Relaxed surfaces of PdLi3 (Fm-3m)

Miller indices refer to the conventional cell with roughly a = 6.1 Å. A slab's termination, or an adsorbate's site, needn't be the most stable one. Unless it was free, the lattice is the bulk crystal's, which may come from another functional.

A (111) slab (24 Li and 8 Pd atoms), relaxed in r2SCAN with the first 14 atoms held:
32
Lattice="4.342 0 0 0 7.5205 0 0 0 28.4608" pbc="T T F"
Li 0 0 11.571
Li 2.171 3.76 11.571
Pd 0 2.507 12.458
Pd 2.171 6.267 12.458
Li 2.171 1.253 13.344
Li 0 5.014 13.344
Li 0 0 14.23
Li 2.171 3.76 14.23
Li 0 2.507 15.117
Li 2.171 6.267 15.117
Pd 2.171 1.253 16.003
Pd 0 5.014 16.003
Li 0 0 16.889
Li 2.171 3.76 16.889
Li 0 2.533 7.428
Li 2.171 0.772 7.841
Li 0 5.333 7.901
Pd 2.171 3.538 8.856
Pd 0 0.152 9.078
Li 2.171 6.155 9.634
Li 0 2.582 9.902
Li 2.171 1.221 10.563
Li 0 5.069 10.677
Li 2.171 6.212 17.784
Li 0 2.539 17.898
Li 2.171 1.178 18.558
Li 0 5.126 18.827
Pd 2.171 3.608 19.383
Pd 0 0.222 19.605
Li 0 2.989 20.62
Li 2.171 5.948 20.559
Li 2.171 1.228 21.033

A (111) slab (12 Li and 4 Pd atoms), relaxed in r2SCAN with the first 6 atoms held:
16
Lattice="4.342 0 0 -2.171 3.7602 0 0 0 27.5745" pbc="T T F"
Li 0 0 11.571
Pd 0 2.507 12.458
Li 2.171 1.253 13.344
Li 0 0 14.23
Li 0 2.507 15.117
Pd 2.171 1.253 16.003
Li 0 2.507 7.089
Li 2.171 1.253 8.188
Pd 0 0 8.836
Li 0 2.507 9.783
Li 2.171 1.253 10.77
Li 0 0 16.84
Li 0 2.507 17.795
Li 2.171 1.253 18.803
Pd 0 0 19.323
Li 0 2.507 20.523

A (110) slab (21 Li and 7 Pd atoms), relaxed in r2SCAN:
28
Lattice="4.342 0 0 0 6.1404 0 0 0 27.3059" pbc="T T F"
Li 2.171 1.404 6.846
Li 2.171 4.736 6.846
Li 0 3.07 7.336
Pd 0 0 7.428
Pd 2.171 3.07 9.006
Li 2.171 0 9.131
Li 0 1.55 9.397
Li 0 4.59 9.397
Li 2.171 1.539 11.401
Li 2.171 4.601 11.401
Pd 0 0 11.51
Li 0 3.07 11.594
Li 2.171 0 13.653
Li 0 1.506 13.653
Pd 2.171 3.07 13.653
Li 0 4.635 13.653
Li 0 3.07 15.712
Pd 0 0 15.795
Li 2.171 1.539 15.904
Li 2.171 4.601 15.904
Li 0 1.55 17.909
Li 0 4.59 17.909
Li 2.171 0 18.175
Pd 2.171 3.07 18.3
Pd 0 0 19.878
Li 0 3.07 19.97
Li 2.171 1.404 20.459
Li 2.171 4.736 20.459

A (331) slab (48 Li and 16 Pd atoms), relaxed in r2SCAN:
64
Lattice="8.6839 0 0 2.171 9.4631 0 0 0 25.5497" pbc="T T F"
Li 1.843 1.583 7.492
Li 6.992 1.661 7.472
Li 4.421 2.965 7.465
Li 8.55 8.221 7.761
Li 4.551 8.143 7.895
Pd 4.378 0.42 8.033
Pd 2.211 9.3 8.334
Li 8.832 4.496 8.5
Li 6.667 6.17 8.521
Li 2.108 6.635 8.556
Li 4.299 5.031 9.05
Pd 6.453 3.482 9.337
Pd 2.325 3.416 9.352
Li 8.715 1.973 9.714
Li 6.536 0.434 9.865
Li 4.387 2 9.861
Li 2.205 0.439 9.953
Li 6.567 8.435 10.106
Pd 8.67 6.889 10.25
Pd 4.36 7.084 10.477
Li 2.128 8.396 10.572
Li 2.171 5.535 10.96
Li 6.486 5.523 10.971
Li 8.645 4.146 11.212
Li 4.351 4.041 11.448
Li 6.532 2.424 11.803
Li 2.145 2.511 11.751
Pd 4.32 0.88 12.147
Pd 8.696 0.963 12.169
Li 8.705 8.901 12.448
Li 4.3 8.911 12.468
Li 6.468 7.561 12.551
Li 2.216 7.381 12.999
Li 4.384 6.031 13.081
Li 8.663 6.041 13.101
Pd 6.501 4.516 13.381
Pd 2.193 4.598 13.403
Li 8.665 3.055 13.747
Li 4.367 2.968 13.799
Li 2.162 1.438 14.102
Li 6.551 1.332 14.338
Li 2.198 9.419 14.579
Li 6.513 9.406 14.59
Li 6.556 6.545 14.977
Pd 4.324 7.857 15.073
Pd 8.698 8.053 15.3
Li 2.117 6.506 15.443
Li 4.308 5.039 15.597
Li 2.126 3.479 15.689
Li 8.661 5.044 15.685
Li 6.481 3.506 15.835
Pd 8.744 1.996 16.213
Pd 4.188 2.063 16.198
Li 2.214 0.448 16.5
Li 6.576 8.306 16.994
Li 2.017 8.772 17.029
Li 6.365 0.982 17.05
Pd 6.473 5.642 17.216
Pd 2.135 5.058 17.516
Li 4.133 6.798 17.654
Li 8.818 6.721 17.788
Li 2.092 2.513 18.084
Li 8.205 3.817 18.078
Li 4.67 3.896 18.058

A (100) slab (30 Li and 10 Pd atoms), relaxed in r2SCAN:
40
Lattice="4.342 0 0 0 8.6839 0 0 0 29.6311" pbc="T T F"
Li 0 6.512 6.799
Li 2.171 0.378 7.406
Li 2.171 3.962 7.407
Pd 0 4.82 8.712
Pd 0 8.204 8.712
Li 2.171 6.512 8.775
Li 0 2.17 9.385
Li 2.171 0.149 10.153
Li 2.171 4.192 10.154
Li 0 6.512 10.488
Li 0 0.244 11.659
Li 0 4.097 11.659
Pd 2.171 6.512 11.738
Pd 2.171 2.171 11.818
Li 0 6.513 13.238
Li 2.171 4.364 13.265
Li 2.171 8.661 13.265
Li 0 2.171 13.35
Pd 0 0 14.816
Li 2.171 2.171 14.812
Pd 0 4.342 14.816
Li 2.171 6.513 14.819
Li 0 6.513 16.281
Li 2.171 0.023 16.366
Li 0 2.171 16.393
Li 2.171 4.319 16.366
Pd 2.171 6.513 17.813
Pd 2.171 2.171 17.893
Li 0 4.587 17.972
Li 0 8.44 17.973
Li 0 2.172 19.143
Li 2.171 4.492 19.478
Li 2.171 8.535 19.478
Li 0 6.514 20.246
Pd 0 0.48 20.919
Li 2.171 2.172 20.856
Pd 0 3.864 20.919
Li 2.171 4.721 22.225
Li 2.171 8.306 22.225
Li 0 2.172 22.832

A (311) slab (42 Li and 14 Pd atoms), relaxed in r2SCAN with the first 22 atoms held:
56
Lattice="7.5205 0 0 2.5068 8.3142 0 0 0 27.2399" pbc="T T F"
Li 7.52 2.268 11.306
Li 8.774 6.425 11.306
Pd 5.014 3.023 11.769
Pd 6.267 7.18 11.769
Li 2.507 3.779 12.231
Li 3.76 7.936 12.231
Li 6.267 0.378 12.694
Li 7.52 4.535 12.694
Li 3.76 1.134 13.157
Li 5.014 5.291 13.157
Pd 1.253 1.89 13.62
Pd 2.507 6.047 13.62
Li 6.267 2.645 14.083
Li 7.52 6.803 14.083
Li 3.76 3.401 14.546
Li 5.014 7.558 14.546
Li 0 0 15.009
Li 1.253 4.157 15.009
Pd 5.014 0.756 15.471
Pd 6.267 4.913 15.471
Li 2.507 1.512 15.934
Li 3.76 5.669 15.934
Li 3.975 3.344 6.943
Li 7.274 4.656 7.444
Li 6.169 0.384 7.552
Li 4.55 7.706 8.097
Pd 3.862 1.243 8.4
Li 1.269 2.099 8.397
Pd 4.969 5.172 8.428
Li 2.354 5.907 8.437
Li 6.027 2.765 9.061
Li 7.018 6.913 9.162
Li 3.458 3.477 9.655
Pd 7.515 0.025 9.772
Pd 8.461 4.248 9.809
Li 5.126 0.769 10.464
Li 6.185 4.89 10.547
Li 2.489 1.07 10.598
Li 3.897 6.061 10.623
Li 7.538 2.709 16.642
Li 8.637 6.033 16.617
Li 6.349 7.203 16.693
Li 4.901 3.01 16.776
Pd 4.073 7.845 17.431
Pd 2.512 3.754 17.468
Li 6.569 0.302 17.585
Li 5.516 5.181 18.078
Li 4.001 1.015 18.179
Li 1.237 1.68 18.843
Pd 6.166 2.536 18.84
Li 2.66 6.186 18.803
Pd 7.565 6.922 18.812
Li 7.985 4.388 19.143
Li 3.858 3.395 19.688
Li 5.26 7.437 19.796
Li 6.052 0.435 20.296
